Relaxed structures from a DFT study of a free-standing (001) film of 6 cation layers cut from antipolar orthorhombic (Pbca) HfO2; indexed on a 10.0 × 5.2 × 5.0 Å cell, at -1.5% biaxial strain, bare

They can include metastable forms, forms that only their symmetry keeps from distorting, and reference structures, such as a clean host or a free molecule. Many lattices were held, and may come from another functional. Learned potentials proposed many of the starting structures, and made any amorphous part.

A bulk crystal (HfO2), relaxed in r2SCAN+rVV10 with the lattice of the film's plane held:
{"group": "Pbca", "cell": {"a": 5.097, "b": 9.827, "c": 5.137}, "sites": [["Hf", "8c", 0.2434, 0.1147, 0.5354], ["O", "8c", 0.0026, 0.0247, 0.2376], ["O", "8c", 0.1316, 0.708, 0.8782]]}

A film (24 Hf and 48 O atoms), relaxed in r2SCAN+rVV10:
72
Lattice="5.1371 0 0 0 9.8268 0 0 0 30.4" pbc="T T F"
O 1.553 1.964 6.988
O 4.121 2.943 6.988
Hf 5.028 1.478 7.936
Hf 2.459 3.429 7.937
O 3.742 0 8.753
O 1.173 4.907 8.754
O 3.656 5.081 8.852
O 1.087 9.651 8.852
O 0.99 2.393 9.444
O 3.558 2.512 9.444
Hf 2.382 0.873 10.029
Hf 4.951 4.033 10.029
Hf 2.366 5.996 10.114
Hf 4.935 8.736 10.113
O 0.546 6.928 10.645
O 3.114 7.804 10.643
O 3.924 0.24 11.37
O 1.355 4.665 11.37
O 3.774 5.17 11.414
O 1.205 9.562 11.413
O 1.97 2.003 12.041
O 4.538 2.902 12.04
Hf 0.183 6.037 12.629
Hf 2.751 8.696 12.628
Hf 0.195 1.185 12.688
Hf 2.763 3.721 12.688
O 1.944 6.954 13.24
O 4.513 7.779 13.241
O 3.803 0.24 13.912
O 1.234 4.667 13.913
O 3.928 5.152 13.943
O 1.359 9.58 13.943
O 0.638 2.045 14.607
O 3.207 2.861 14.608
Hf 2.401 1.11 15.238
Hf 4.969 3.796 15.239
Hf 2.401 6.023 15.162
Hf 4.969 8.709 15.162
O 0.639 6.959 15.793
O 3.207 7.775 15.792
O 3.928 0.239 16.457
O 1.359 4.667 16.457
O 3.803 5.153 16.488
O 1.234 9.58 16.488
O 1.944 2.041 17.16
O 4.512 2.866 17.16
Hf 0.195 6.099 17.712
Hf 2.763 8.635 17.712
Hf 0.183 1.124 17.771
Hf 2.751 3.783 17.772
O 1.97 6.917 18.359
O 4.538 7.815 18.361
O 3.773 0.257 18.986
O 1.205 4.649 18.987
O 3.924 5.154 19.03
O 1.355 9.579 19.03
O 0.546 2.016 19.756
O 3.114 2.892 19.758
Hf 2.366 1.084 20.287
Hf 4.934 3.823 20.288
Hf 2.382 5.787 20.371
Hf 4.951 8.947 20.371
O 0.99 7.308 20.956
O 3.558 7.427 20.956
O 3.656 0.169 21.548
O 1.087 4.739 21.549
O 3.742 4.914 21.647
O 1.173 9.821 21.646
Hf 5.028 6.392 22.464
Hf 2.459 8.343 22.464
O 1.553 6.878 23.412
O 4.122 7.857 23.412

A film (24 Hf and 48 O atoms), relaxed in r2SCAN+rVV10:
72
Lattice="5.1371 0 0 0 9.8268 0 0 0 30.2" pbc="T T F"
O 1.826 1.908 6.978
O 4.394 3.008 6.981
Hf 0.069 1.363 7.717
Hf 2.636 3.553 7.717
O 3.797 0.112 8.598
O 1.228 4.804 8.598
O 3.728 5.193 8.637
O 1.16 9.549 8.637
O 0.67 2.16 9.441
O 3.237 2.755 9.442
Hf 2.376 0.918 9.862
Hf 4.944 3.997 9.86
Hf 2.377 5.994 9.938
Hf 4.946 8.747 9.937
O 3.132 7.805 10.449
O 0.563 6.936 10.451
O 3.903 0.252 11.187
O 1.334 4.662 11.187
O 3.767 5.168 11.219
O 1.198 9.573 11.219
O 1.971 1.987 11.906
O 4.539 2.926 11.905
Hf 0.174 6.038 12.442
Hf 2.742 8.702 12.442
Hf 0.179 1.191 12.504
Hf 2.748 3.723 12.504
O 1.936 6.954 13.043
O 4.505 7.786 13.043
O 3.789 0.241 13.727
O 1.221 4.672 13.728
O 3.914 5.16 13.753
O 1.345 9.58 13.754
O 0.616 2.04 14.435
O 3.184 2.873 14.435
Hf 2.389 6.026 14.975
Hf 4.957 8.714 14.975
Hf 2.386 1.115 15.051
Hf 4.955 3.798 15.051
O 0.625 6.961 15.6
O 3.193 7.779 15.6
O 3.914 0.243 16.269
O 1.346 4.67 16.269
O 3.79 5.157 16.299
O 1.221 9.583 16.299
O 1.934 2.041 16.977
O 4.502 2.872 16.976
Hf 0.182 6.102 17.523
Hf 2.75 8.639 17.523
Hf 0.169 1.128 17.583
Hf 2.738 3.785 17.583
O 1.958 6.92 18.167
O 4.526 7.82 18.168
O 3.761 0.26 18.798
O 1.192 4.653 18.799
O 3.911 5.158 18.841
O 1.342 9.582 18.841
O 0.532 2.018 19.568
O 3.101 2.896 19.57
Hf 2.353 1.087 20.098
Hf 4.922 3.826 20.099
Hf 2.37 5.79 20.182
Hf 4.939 8.95 20.182
O 0.977 7.31 20.765
O 3.546 7.43 20.766
O 3.644 0.172 21.359
O 1.075 4.742 21.36
O 3.73 4.918 21.457
O 1.161 9.823 21.457
Hf 5.016 6.394 22.274
Hf 2.448 8.346 22.274
O 1.542 6.88 23.222
O 4.11 7.86 23.222

A film (24 Hf and 48 O atoms), relaxed in r2SCAN+rVV10:
72
Lattice="5.1371 0 0 0 9.8268 0 0 0 30.1" pbc="T T F"
O 1.825 1.909 7.016
O 4.394 3.007 7.018
Hf 0.069 1.363 7.755
Hf 2.636 3.552 7.755
O 3.796 0.112 8.635
O 1.227 4.804 8.636
O 3.727 5.193 8.675
O 1.159 9.55 8.675
O 0.67 2.161 9.479
O 3.238 2.755 9.48
Hf 2.376 0.917 9.899
Hf 4.944 3.998 9.899
Hf 2.376 5.995 9.976
Hf 4.944 8.747 9.975
O 0.561 6.936 10.487
O 3.129 7.807 10.485
O 3.902 0.252 11.226
O 1.333 4.662 11.225
O 3.766 5.168 11.257
O 1.197 9.574 11.256
O 1.971 1.988 11.946
O 4.539 2.926 11.945
Hf 0.178 1.19 12.543
Hf 2.747 3.725 12.543
Hf 0.172 6.039 12.48
Hf 2.741 8.702 12.48
O 1.938 6.952 13.076
O 4.506 7.789 13.076
O 3.789 0.243 13.766
O 1.22 4.672 13.766
O 3.912 5.161 13.791
O 1.344 9.58 13.791
O 0.615 2.04 14.477
O 3.183 2.875 14.477
Hf 2.387 6.028 15.013
Hf 4.955 8.713 15.013
Hf 2.387 1.114 15.087
Hf 4.955 3.8 15.088
O 0.615 6.953 15.624
O 3.183 7.788 15.623
O 3.913 0.248 16.309
O 1.344 4.667 16.31
O 3.789 5.156 16.335
O 1.22 9.585 16.334
O 1.938 2.038 17.025
O 4.506 2.876 17.024
Hf 0.173 1.126 17.62
Hf 2.741 3.789 17.621
Hf 0.178 6.104 17.558
Hf 2.747 8.638 17.558
O 1.971 6.901 18.154
O 4.539 7.84 18.155
O 3.766 0.254 18.844
O 1.198 4.661 18.844
O 3.902 5.166 18.875
O 1.333 9.576 18.875
O 0.561 2.022 19.614
O 3.13 2.893 19.616
Hf 2.376 1.082 20.125
Hf 4.945 3.834 20.126
Hf 2.376 5.831 20.202
Hf 4.944 8.911 20.202
O 0.67 7.075 20.622
O 3.238 7.668 20.621
O 3.728 0.279 21.426
O 1.159 4.636 21.426
O 3.796 5.025 21.465
O 1.227 9.718 21.465
Hf 0.068 6.277 22.346
Hf 2.636 8.466 22.345
O 1.826 6.822 23.084
O 4.394 7.921 23.083
